Relaxed point defects in Sn3Ga4O12 (C2/m)

Each is one defect in a periodic cell, named by the atoms that it adds and removes. Nearby atoms may have rearranged, and its site needn't be the most stable one. Unless it was free, the lattice is the bulk crystal's, which may come from another functional.

One O vacancy (Ga20O59Sn15, charge +2), loosely relaxed in r2SCAN:
94
Lattice="7.0918 -7.8198 -0.0183 7.0918 7.8198 -0.0183 -3.4421 0 10.0806" pbc="T T T"
Sn 7.102 -4.702 0.004
Sn 7.03 -1.594 0.024
Sn 0.017 0 0.021
Sn 7.029 1.594 0.024
Sn 7.102 4.701 0.003
O 6.162 0 0.927
Ga 9.524 0 0.894
O 6.229 -6.255 0.974
O 6.182 -3.158 0.977
O 6.182 3.158 0.977
O 6.229 6.254 0.974
O 8.64 -1.56 1.348
O 8.639 1.558 1.35
O 8.646 -4.674 1.395
O 1.568 0 1.399
O 8.646 4.674 1.395
O 11.134 0 1.726
O 3.967 -4.699 1.99
O 4.004 -1.56 2.02
O 4.004 1.56 2.019
O 3.967 4.7 1.99
Ga 9.225 -3.097 2.195
Ga 2.157 -1.572 2.186
Ga 2.157 1.572 2.186
Ga 9.224 3.097 2.195
Sn 5.108 -6.262 2.715
Sn 5.108 6.262 2.715
Sn 5.129 -3.138 2.762
Sn 5.16 0 2.778
Sn 5.128 3.139 2.762
O 6.255 -4.716 3.399
O 6.348 -1.577 3.355
O -0.874 0 3.412
O 6.348 1.577 3.353
O 6.255 4.716 3.4
O 8.643 -3.133 3.966
O 1.582 -1.549 3.961
O 1.581 1.549 3.961
O 8.643 3.132 3.967
O 10.892 -1.503 4.267
O 10.891 1.503 4.266
O 3.919 -3.125 4.381
O 3.962 0 4.404
O 3.918 3.125 4.38
Ga 7.569 -4.755 4.802
Ga 0.477 0 4.811
Ga 7.568 4.755 4.804
Ga 7.47 -1.722 4.877
Ga 7.471 1.723 4.876
Ga 3.162 -4.691 5.234
Ga 3.162 4.692 5.233
Ga 3.158 -1.556 5.259
Ga 10.38 0 5.319
Ga 3.158 1.556 5.259
O 6.887 0 5.549
O 6.781 -3.214 5.735
O -0.269 -1.537 5.735
O -0.269 1.537 5.735
O 6.78 3.213 5.735
O 9.116 -1.499 6.022
O 9.117 1.498 6.023
O 2.059 -3.131 6.111
O 2.07 0 6.103
O 2.059 3.13 6.111
O 4.431 -4.73 6.681
O 4.46 -1.544 6.711
O 11.559 0 6.733
O 4.46 1.544 6.711
O 4.43 4.73 6.681
Sn 5.661 -0.001 7.229
Sn 5.633 -6.255 7.348
Sn 5.564 -3.149 7.343
Sn 5.564 3.149 7.344
Sn 5.631 6.254 7.348
Ga 8.635 -1.56 7.843
Ga 8.635 1.559 7.844
Ga 1.504 -3.135 7.886
Ga 1.491 0 7.862
Ga 1.504 3.135 7.886
O 6.783 -1.549 8.024
O 6.783 1.548 8.024
O 6.756 -4.685 8.105
O -0.326 -0.001 8.133
O 6.756 4.684 8.104
O 2.113 -4.703 8.666
O 2.139 -1.553 8.651
O 9.192 0 8.668
O 2.138 1.552 8.651
O 2.114 4.703 8.665
O 4.536 -6.255 9.101
O 4.511 -3.12 9.102
O 4.512 3.119 9.104
O 4.536 6.255 9.102
O 4.841 0 9.33

One O vacancy (Ga20O59Sn15), loosely relaxed in r2SCAN:
94
Lattice="7.0918 -7.8198 -0.0183 7.0918 7.8198 -0.0183 -3.4421 0 10.0806" pbc="T T T"
Sn 14.163 0.005 -0.015
O 6.198 -6.247 0.974
O 6.226 -3.132 0.968
O 6.239 0.001 0.966
O 6.225 3.13 0.97
O 6.202 6.247 0.972
O 8.661 -1.57 1.348
O 8.661 1.57 1.349
O 8.656 -4.694 1.353
O 1.568 0 1.372
O 8.658 4.696 1.351
O 3.99 -4.708 2.026
O 4.007 -1.566 1.978
O 11.082 0 2.009
O 4.005 1.567 1.978
O 3.992 4.708 2.023
Ga 9.238 0 2.132
Ga 9.238 -3.133 2.158
Ga 2.167 -1.563 2.168
Ga 2.165 1.564 2.168
Ga 9.237 3.133 2.157
Sn 5.153 -3.13 2.75
Sn 5.156 0.001 2.743
Sn 5.152 3.128 2.75
Sn 5.161 -6.259 2.776
Sn 5.161 6.26 2.774
O 6.315 -4.687 3.37
O 6.31 -1.566 3.36
O -0.755 -0.001 3.357
O 6.311 1.566 3.361
O 6.314 4.687 3.37
O 8.704 -3.106 3.944
O 1.615 -1.566 3.943
O 8.672 0 3.908
O 1.615 1.567 3.943
O 8.704 3.107 3.944
O 3.931 -3.131 4.362
O 11.069 -1.532 4.417
O 3.939 0 4.357
O 11.07 1.531 4.419
O 3.932 3.132 4.363
Ga 7.586 -4.698 4.806
Ga 7.566 -1.568 4.802
Ga 0.523 0 4.799
Ga 7.567 1.568 4.804
Ga 7.587 4.698 4.806
Ga 3.178 -1.563 5.243
Ga 10.183 -0.001 5.175
Ga 3.178 1.563 5.242
Ga 3.169 -4.684 5.252
Ga 3.168 4.685 5.251
O 6.844 -3.129 5.694
O -0.257 -1.546 5.672
O 6.833 0 5.682
O -0.259 1.545 5.67
O 6.846 3.13 5.695
O 2.057 -3.125 6.102
O 9.17 -1.529 6.101
O 2.084 0 6.101
O 9.172 1.529 6.1
O 2.057 3.125 6.102
O 4.423 -4.706 6.68
O 4.455 -1.576 6.672
O 4.456 1.576 6.672
O 4.42 4.706 6.682
Sn 5.527 -6.375 7.222
Sn 5.526 6.376 7.22
Sn 5.597 -3.16 7.295
Sn 5.597 -0.001 7.289
Sn 5.597 3.161 7.296
Ga 1.454 -3.106 7.87
Ga 8.58 -1.57 7.875
Ga 1.525 0 7.881
Ga 8.581 1.571 7.875
Ga 1.456 3.106 7.87
O 6.709 -4.767 8.007
O 6.707 4.768 8.008
O 6.743 -1.575 8.054
O -0.283 -0.001 8.136
O 6.744 1.574 8.054
O 2.054 -4.67 8.68
O 2.117 -1.573 8.672
O 9.175 0 8.656
O 2.118 1.573 8.671
O 2.054 4.672 8.681
O 4.466 -6.27 9.057
O 4.539 -3.137 9.085
O 4.534 0.001 9.077
O 4.54 3.135 9.084
O 4.463 6.271 9.058
Sn 3.639 -4.696 10.046
Sn 3.64 4.69 10.045
Sn 3.655 -1.569 10.051
Sn 3.655 1.571 10.051

One O vacancy (Ga20O59Sn15, charge +1, atomic moments summing to 0.7 μB), loosely relaxed in r2SCAN:
94
Lattice="7.0918 -7.8198 -0.0183 7.0918 7.8198 -0.0183 -3.4421 0 10.0806" pbc="T T T"
Sn 14.165 0.001 -0.01
O 6.213 -6.25 0.975
O 6.212 -3.134 0.962
O 6.226 0 0.968
O 6.212 3.134 0.962
O 6.214 6.25 0.974
O 8.656 -4.693 1.344
O 8.66 -1.575 1.319
O 8.66 1.575 1.319
O 8.657 4.693 1.342
O 1.567 0 1.372
O 3.988 -4.722 2.039
O 3.993 -1.571 1.985
O 11.085 0 2.025
O 3.993 1.572 1.986
O 3.989 4.723 2.037
Ga 9.234 -3.127 2.149
Ga 9.235 0 2.081
Ga 9.233 3.127 2.149
Ga 2.155 -1.566 2.173
Ga 2.154 1.566 2.173
Sn 5.143 -3.133 2.748
Sn 5.144 0 2.741
Sn 5.143 3.133 2.748
Sn 5.165 -6.26 2.784
Sn 5.165 6.261 2.784
O 6.314 -4.686 3.375
O 6.299 -1.569 3.355
O -0.749 0 3.367
O 6.299 1.569 3.355
O 6.314 4.687 3.375
O 8.707 -3.093 3.938
O 8.648 0 3.858
O 8.707 3.095 3.939
O 1.598 -1.577 3.951
O 1.599 1.577 3.952
O 3.935 -3.142 4.372
O 3.921 0 4.35
O 3.935 3.143 4.372
O 11.097 -1.51 4.456
O 11.098 1.51 4.456
Ga 7.593 -4.685 4.8
Ga 7.554 -1.571 4.789
Ga 0.517 0 4.806
Ga 7.554 1.571 4.788
Ga 7.593 4.685 4.801
Ga 10.117 0 5.096
Ga 3.175 -1.569 5.229
Ga 3.176 1.569 5.229
Ga 3.176 -4.699 5.252
Ga 3.175 4.699 5.251
O 6.846 -3.126 5.698
O -0.261 -1.549 5.703
O 6.833 0 5.676
O -0.261 1.548 5.702
O 6.846 3.125 5.699
O 2.062 -3.139 6.101
O 9.173 -1.516 6.087
O 2.07 0 6.093
O 9.173 1.516 6.087
O 2.061 3.138 6.101
O 4.444 -4.704 6.693
O 4.439 -1.566 6.667
O 4.443 1.566 6.668
O 4.441 4.705 6.693
Sn 5.626 -6.262 7.304
Sn 5.594 -3.12 7.293
Sn 5.59 -0.004 7.285
Sn 5.593 3.127 7.294
Sn 5.627 6.257 7.305
Ga 1.501 -3.135 7.874
Ga 8.578 -1.557 7.862
Ga 1.532 0 7.864
Ga 8.577 1.557 7.861
Ga 1.501 3.135 7.873
O 6.746 -4.698 8.052
O 6.743 -1.559 8.059
O -0.325 -0.002 8.108
O 6.74 1.559 8.056
O 6.748 4.697 8.057
O 9.2 0.001 8.644
O 2.076 -4.701 8.675
O 2.075 -1.569 8.678
O 2.075 1.569 8.677
O 2.075 4.7 8.676
O 4.487 -6.28 9.044
O 4.486 6.281 9.044
O 4.504 -3.134 9.063
O 4.5 0.001 9.06
O 4.503 3.133 9.062
Sn 3.636 -1.567 10.049
Sn 3.635 1.567 10.05
Sn 3.639 -4.695 10.053
Sn 3.64 4.694 10.051
